Relaxed structures: amorphous Si30In25Zn25W20 oxide

A learned potential made each cell by melting and quenching, and DFT then relaxed it at 0 K.

A cell of the glass, with its volume free (In8O64Si11W7Zn9), relaxed in r2SCAN+rVV10:
99
Lattice="11.0394 0 0 0 11.0394 0 0 0 11.0394" pbc="T T T"
Si 10.523 2.092 0.101
O 3.808 3.032 0.324
O 1.072 1.9 0.374
In 4.141 7.412 0.445
O 8.502 8.11 0.421
Si 7.054 8.866 0.607
O 10.806 5.755 0.813
Zn 1.47 0.017 1.112
O 6.011 7.742 1.159
O 9.614 1.991 1.426
O 6.921 10.23 1.409
Zn 6.68 5.902 1.595
Zn 9.531 6.988 1.587
O 4.769 5.368 1.717
O 10.781 10.438 1.745
W 3.954 3.751 1.888
O 2.288 4.471 2.071
Zn 1.244 6.262 2.141
O 3.065 7.481 2.418
O 5.526 2.891 2.519
O 0.012 7.882 2.483
O 2.669 10.861 2.501
O 8.1 6.477 2.793
Si 9.434 2.585 2.934
O 9.286 4.211 2.888
O 3.063 2.422 3.221
W 10.484 9.476 3.225
O 8.717 9.593 3.374
In 6.656 10.295 3.388
Si 3.377 0.798 3.517
O 7.936 2.066 3.471
O 4.959 0.493 3.645
O 10.747 2.275 3.811
Si 6.548 2.915 3.788
Si 8.364 5.222 3.793
In 1.299 3.563 3.909
O 6.904 4.505 3.906
O 0.968 5.57 3.93
O 5.305 8.626 3.917
W 3.759 7.786 4.081
O 0.37 10.479 4.397
O 4.048 6.252 4.942
O 10.456 8.102 5.001
O 2.944 0.672 5.139
O 2.678 8.74 5.11
O 5.835 2.574 5.186
O 8.953 5.513 5.238
Zn 10.831 6.22 5.189
O 6.751 10.951 5.335
O 2.02 3.79 5.93
In 4.904 0.702 5.956
O 8.999 9.962 6.017
In 1.616 10.36 6.053
Si 9.898 8.694 6.396
Si 7.844 10.92 6.524
Zn 3.935 5.569 6.724
Zn 6.447 3.351 6.833
O 8.393 1.299 7.003
O 10.979 5.447 7.003
O 0.124 9.365 7.198
Zn 8.958 5.568 7.293
O 9.12 7.602 7.286
W 1.222 4.138 7.511
O 5.492 1.753 7.613
O 5.35 4.785 7.581
O 4.216 10.319 7.564
O 10.984 2.89 7.68
O 2.355 5.971 7.731
O 6.98 10.178 7.695
O 1.816 0.077 8.012
O 7.884 4.045 7.97
In 9.107 2.485 8.497
O 2.538 8.483 8.506
O 2.45 3.332 8.591
O 7.007 6.595 8.712
W 3.286 10.284 9.107
In 0.015 10.399 9.084
Si 5.546 1.705 9.222
W 1.623 7.057 9.154
Si 7.41 10.383 9.228
O 8.99 9.918 9.276
W 6.13 5.166 9.378
In 8.726 7.729 9.354
O 0.067 7.901 9.408
O 0.84 5.203 9.48
O 9.36 5.787 9.539
O 6.881 0.819 9.695
O 4.114 0.949 9.709
O 5.786 3.206 9.7
O 10.076 1.146 9.874
O 4.648 5.986 9.966
Zn 2.485 2.313 10.14
O 6.709 9.191 10.069
O 1.711 10.409 10.338
Si 10.514 5.124 10.401
O 4.092 9.261 10.354
O 10.133 3.532 10.45
O 2.222 7.027 10.839
O 7.037 5.088 10.948

A cell of the glass, with its volume free (In10O65Si10W7Zn9), relaxed in r2SCAN+rVV10:
101
Lattice="10.9824 0 0 0 10.9824 0 0 0 10.9824" pbc="T T T"
Si 3.358 2.988 0.342
O 2.615 1.544 0.394
Si 0.585 6.753 0.58
O 7.259 1.76 0.709
O 6.419 5.046 0.665
O 10.725 8.109 0.729
O 4.93 8.475 0.781
O 2.026 10.017 0.789
O 7.699 7.501 0.87
Zn 8.234 3.555 0.955
In 0.541 3.932 0.959
W 3.759 7.113 1.003
O 10.007 2.635 1.137
In 8.984 8.981 1.517
O 3.635 3.566 1.818
O 0.657 5.867 1.946
O 7.358 10.268 1.967
Si 7.101 0.905 2.075
O 4.517 6.188 2.275
O 5.48 1.119 2.427
O 2.623 7.802 2.367
Zn 6.019 8.884 2.356
Zn 1.772 9.58 2.633
O 8.218 4.461 2.699
O 1.279 2.973 2.767
In 6.275 5.234 2.796
In 10.345 1.93 3.065
O 8.055 1.491 3.248
Si 2.791 3.474 3.248
O 10.872 10.889 3.264
O 6.738 7.464 3.527
O 2.674 0.02 3.55
O 9.193 8.682 3.631
O 4.972 9.848 3.608
W 4.339 0.549 3.8
In 1.658 6.606 3.839
O 3.639 2.313 4.016
O 2.746 4.892 3.958
O 0.774 8.595 4.125
In 7.757 3.299 4.425
O 5.923 4.114 4.415
O 9.819 3.007 4.75
W 7.897 8.025 4.806
W 10.653 9.951 4.88
O 9.215 10.968 5.331
O 5.148 0.706 5.521
O 0.634 5.894 5.598
O 8.094 6.523 5.688
O 7.073 9.364 5.653
O 2.748 7.251 5.823
O 1.694 3.014 5.859
O 9.812 8.534 6.102
O 0.793 10.606 6.105
In 10.723 4.092 6.157
In 7.453 0.355 6.409
O 7.5 2.43 6.43
O 5.589 7.316 6.698
O 3.864 9.753 6.692
Si 1.688 6.335 6.857
Si 4.48 0.267 6.964
W 4.036 7.913 7.17
O 3.244 1.247 7.336
W 2.351 3.04 7.516
O 6.762 4.778 7.606
O 0.86 7.533 7.624
Si 10.287 7.959 7.58
Si 7.685 3.441 7.713
O 1.302 4.801 7.695
Zn 7.392 6.671 7.713
Zn 1.345 0.285 7.763
O 9.306 3.863 7.751
O 5.778 0.351 7.916
O 3.038 6.413 7.943
O 9.401 6.698 8.016
O 3.836 3.886 8.084
O 8.689 0.47 8.193
O 7.771 8.77 8.277
O 1.126 2.221 8.511
O 10.297 9.17 8.709
O 4.288 8.325 8.882
O 7.11 2.836 9.113
Zn 9.794 5.189 9.153
W 8.551 10.033 9.244
In 5.523 4.65 9.426
O 1.778 10.655 9.453
Zn 2.304 5.609 9.595
O 6.661 6.527 9.584
In 6.009 1.312 10.005
Zn 5.402 9.28 10.029
O 6.975 10.35 10.191
O 4.709 2.93 10.441
O 0.269 5.636 10.391
O 4.325 10.922 10.358
Zn 0.464 9.563 10.488
O 4.104 5.948 10.59
Si 2.745 0.058 10.739
O 2.206 3.931 10.653
O 8.713 5.159 10.724
O 9.528 10.234 10.862
Si 7.442 6.154 10.98
O 2.046 7.227 10.968

A cell of the glass, with its volume free (In8O64Si11W7Zn9), relaxed in r2SCAN+rVV10:
99
Lattice="10.8643 0 0 0 10.8643 0 0 0 10.8643" pbc="T T T"
O 10.697 0.565 0.102
O 1.807 3.702 0.115
In 9.375 2.109 0.153
O 9.878 5.25 0.163
O 6.091 8.514 0.206
Si 1.886 7.844 0.481
O 8.006 3.641 0.869
In 6.345 2.164 1.011
Zn 3.208 2.681 1.099
O 0.602 7.161 1.199
In 4.663 9.635 1.193
Zn 6.649 7.005 1.373
Si 10.445 5.949 1.508
O 3.095 8.24 1.498
Zn 0.948 10.692 1.463
O 5.43 5.514 1.576
O 8.281 1.255 1.88
O 5.586 0.375 2.137
O 1.998 1.788 2.316
O 0.405 4.87 2.374
O 5.072 3.026 2.465
O 9.217 6.466 2.485
O 2.981 4.633 2.696
O 10.168 10.182 2.75
O 2.048 10.236 3.042
W 4.846 4.725 3.061
W 8.869 0.358 3.298
O 6.903 7.48 3.269
Si 1.598 5.099 3.433
Zn 2.764 8.381 3.417
O 4.861 9.139 3.504
Si 2.319 0.881 3.611
O 4.409 6.615 3.678
O 6.754 4.951 3.808
O 1.717 6.672 3.936
O 7.41 10.312 3.864
W 8.269 5.939 4.046
W 5.587 0.294 4.147
O 3.873 1.028 4.093
Si 5.508 7.721 4.087
O 9.504 1.694 4.281
O 9.392 4.694 4.605
O 6.417 1.782 4.655
O 1.296 4.137 4.704
O 4.61 4.207 4.914
O 1.588 1.204 5.076
O 2.284 8.823 5.443
O 8.281 6.967 5.469
O 5.561 7.502 5.725
O 5.336 10.38 5.72
In 2.802 3.401 5.981
O 0.103 6.761 5.993
W 1.813 7.132 5.994
In 10.493 1.967 6.069
O 2.939 5.74 6.096
O 10.283 10.733 6.116
Zn 10.688 4.779 6.166
Zn 1.364 10.374 6.165
Zn 6.187 2.741 6.32
O 7.821 9.61 6.433
In 5.111 5.508 6.654
O 6.948 4.531 6.834
O 8.908 2.892 6.97
O 0.955 3.216 7.104
Si 9.18 10.031 7.093
In 5.958 8.978 7.184
O 4.419 3.422 7.267
Zn 8.769 7.222 7.444
O 9.423 5.416 7.561
O 3.983 0.807 7.749
Si 8.328 4.219 7.675
O 1.988 7.377 7.827
O 6.491 1.652 7.936
O 9.928 8.794 7.867
O 1.448 10.31 8.136
O 4.051 9.091 8.248
O 8.903 0.296 8.312
O 4.408 6.278 8.418
O 7.127 7.742 8.503
O 2.093 4.908 8.611
Si 7.369 0.687 8.846
Si 2.871 6.343 8.804
W 3.159 10.537 8.793
Zn 4.756 2.411 8.851
O 6.596 10.109 9.081
O 2.201 1.797 9.173
W 1.337 3.323 9.319
O 7.992 4.13 9.264
O 10.446 3.012 9.469
In 10.411 9.752 9.726
Si 7.209 8.679 9.864
O 7.57 1.321 10.31
O 2.554 6.845 10.291
O 8.653 8.989 10.47
O 3.65 10.695 10.548
O 4.681 2.54 10.713
Si 8.278 4.899 10.677
O 1.299 9.232 10.743
O 7.531 6.273 10.773

A cell of the glass, with its volume free (In8O65Si10W8Zn9), relaxed in r2SCAN+rVV10:
100
Lattice="11.2848 0 0 0 11.2848 0 0 0 11.2848" pbc="T T T"
W 4.005 7.484 0.063
Zn 3.985 4.281 0.179
O 5.672 8.168 0.24
O 9.2 4.017 0.312
O 6.459 0.546 0.364
O 0.477 7.328 0.394
O 6.974 5.719 1.148
O 3.444 6.004 1.169
O 3.072 8.544 1.16
O 10.643 9.744 1.247
O 4.437 3.172 1.594
O 9.802 1.09 1.683
In 10.68 3.063 1.669
Si 0.112 6.428 1.68
O 0.606 4.878 1.828
In 6.879 7.729 1.835
O 2.174 11.104 1.755
In 1.23 9.147 1.913
O 7.826 9.812 1.977
W 6.645 11.212 1.981
O 9.808 6.573 2.065
O 5.072 10.498 2.431
O 0.95 2.022 2.838
O 1.037 7.188 2.857
In 2.489 5.679 2.979
O 5.087 7.961 3.019
In 9.926 10.72 2.956
O 7.198 1.191 3.104
Si 4.127 2.967 3.13
O 9.468 3.474 3.231
W 1.93 0.658 3.333
O 3.674 1.412 3.448
Si 9.239 6.881 3.567
O 7.682 7.188 3.558
O 0.65 10.454 3.624
O 2.927 3.871 3.771
O 10.026 8.239 4.051
O 5.331 3.407 4.19
W 4.936 9.313 4.151
O 3.249 9.987 4.243
Zn 7.056 2.616 4.384
O 9.574 5.732 4.622
O 6.48 10.105 4.581
Si 9.604 4.105 4.677
O 3.471 6.238 4.765
O 9.381 10.491 4.996
O 1.748 0.768 5.284
O 8.357 3.449 5.484
O 11.007 3.844 5.472
Si 9.872 9.007 5.467
O 4.821 8.282 5.71
In 4.182 4.331 5.803
Zn 7.66 10.927 5.852
O 6.562 1.341 5.992
Si 3.654 7.199 6.046
Zn 2.484 10.382 6.047
O 11.23 8.869 6.314
O 2.126 4.085 6.423
O 2.356 8.146 6.39
O 8.737 8.271 6.408
Zn 1.931 2.147 6.546
O 0.496 6.226 6.492
Si 0.611 4.602 6.589
O 3.923 2.29 6.676
O 4.427 10.82 6.755
Si 0.875 7.719 6.982
W 5.175 1.09 7.125
O 5.872 4.188 7.218
O 3.961 6.162 7.225
Zn 7.756 3.634 7.307
O 8.673 5.539 7.276
O 8.058 10.896 7.657
O 1.735 10.571 7.789
W 8.347 7.156 7.852
O 10.53 0.531 8
O 0.133 4.013 8.024
O 6.608 7.445 8.11
Si 8.952 0.673 8.447
O 8.334 2.204 8.447
O 1.42 1.831 8.493
Si 0.758 0.334 8.55
In 5.491 5.691 8.559
O 0.865 7.805 8.58
O 5.569 1.193 8.843
O 9.419 7.575 9.207
Zn 1.915 9.303 9.319
O 7.599 5.523 9.603
W 0.887 3.503 9.716
O 3.351 8.176 9.827
Zn 11.099 6.916 9.956
O 0.752 10.858 10.012
O 8.838 0.364 10.061
Zn 7.072 1.538 10.076
O 2.586 3.739 10.127
O 0.185 5.02 10.291
O 4.649 5.816 10.386
O 0.129 2.35 10.916
O 6.5 3.271 10.873
W 7.602 4.634 11.165
In 10.476 0.114 11.278

A cell of the glass, with its volume free (In10O67Si11W7Zn9), relaxed in r2SCAN+rVV10:
104
Lattice="11.1811 0 0 0 11.1811 0 0 0 11.1811" pbc="T T T"
Si 10.715 8.479 0.172
O 6.651 7.804 0.398
O 3.285 6.925 0.63
O 6.417 1.361 0.724
O 0.991 8.066 0.786
O 3.387 0.925 0.925
Si 2.64 2.316 1.002
O 6.269 4.025 0.996
O 9.591 3.176 1.164
O 10.247 9.663 1.201
Zn 0.214 0.256 1.278
In 5.11 11.123 1.327
O 1.123 2.108 1.541
W 2.519 8.848 1.554
O 3.509 3.345 1.927
O 4.37 9.241 1.928
O 1.674 10.28 2.125
Zn 3.838 6.196 2.259
In 6.337 8.021 2.404
Zn 11.111 3.277 2.496
Si 6.42 4.576 2.499
O 5.745 6.03 2.463
Zn 9.047 9.239 2.561
O 10.288 0.932 2.748
O 7.139 10.019 2.699
O 0.024 5.171 2.889
O 2.464 7.648 2.992
O 8.306 7.557 3.04
O 7.945 4.467 3.063
O 5.356 0.455 3.544
Si 3.881 3.601 3.478
O 5.535 3.643 3.535
In 9.413 5.973 3.531
O 3.281 5.093 3.71
Si 6.821 11.016 3.951
O 7.977 1.003 4.102
In 1.477 6.081 4.136
Zn 8.262 2.93 4.153
O 4.996 7.961 4.158
W 10.091 0.462 4.443
O 10.291 2.92 4.447
O 9.549 9.974 4.36
O 3.265 2.515 4.471
O 10.991 7.294 4.758
O 0.57 0.212 5.045
In 4.147 0.754 5.211
O 6.785 5.788 5.308
O 1.195 4.428 5.52
O 6.674 10.393 5.456
O 9.812 5.243 5.631
W 4.066 8.174 5.615
O 3.413 9.879 5.556
Si 10.826 3.948 5.66
O 2.69 7.086 5.732
O 7.459 3.091 5.961
O 4.525 4.328 6.098
O 9.452 1.107 6.197
Zn 2.66 3.338 6.313
W 6.27 4.48 6.301
W 10.295 7.343 6.477
O 8.6 7.848 6.479
O 2.676 1.192 6.652
O 5.424 1.515 6.743
In 1.467 10.699 6.829
In 7.383 1.049 6.851
O 5.308 7.647 6.859
O 10.911 3.073 7.043
O 0.083 8.813 6.985
In 6.976 9.1 7.153
Si 10.279 1.675 7.522
O 10.667 6.368 7.924
O 8.113 10.627 7.902
Zn 4.048 1.582 8.043
O 6.516 4.984 8.041
O 5.118 9.957 8.011
O 0.029 0.467 8.056
O 3.247 3.363 8.249
O 2.455 9.464 8.195
O 9.133 1.864 8.647
Zn 1.029 8.309 8.796
In 5.664 6.612 8.859
O 7.002 8.146 9.075
O 4.032 7.727 9.396
W 3.923 9.922 9.373
In 9.532 10.754 9.439
O 3.559 0.462 9.478
O 1.604 6.633 9.631
Si 3.684 3.681 9.748
O 10.532 4.001 9.926
O 3.99 5.307 9.883
Zn 10.861 5.916 9.901
O 10.964 9.271 9.912
O 5.116 2.945 10.075
Si 3.092 6.673 10.247
O 7.719 3.011 10.351
Si 6.907 8.978 10.525
W 9.523 2.734 10.646
O 5.506 9.926 10.584
O 8.143 9.95 10.715
O 10.303 1.057 10.842
O 2.559 3.194 10.789
O 2.903 9.461 10.93
O 9.947 7.098 11.079
Si 6.315 2.761 11.177
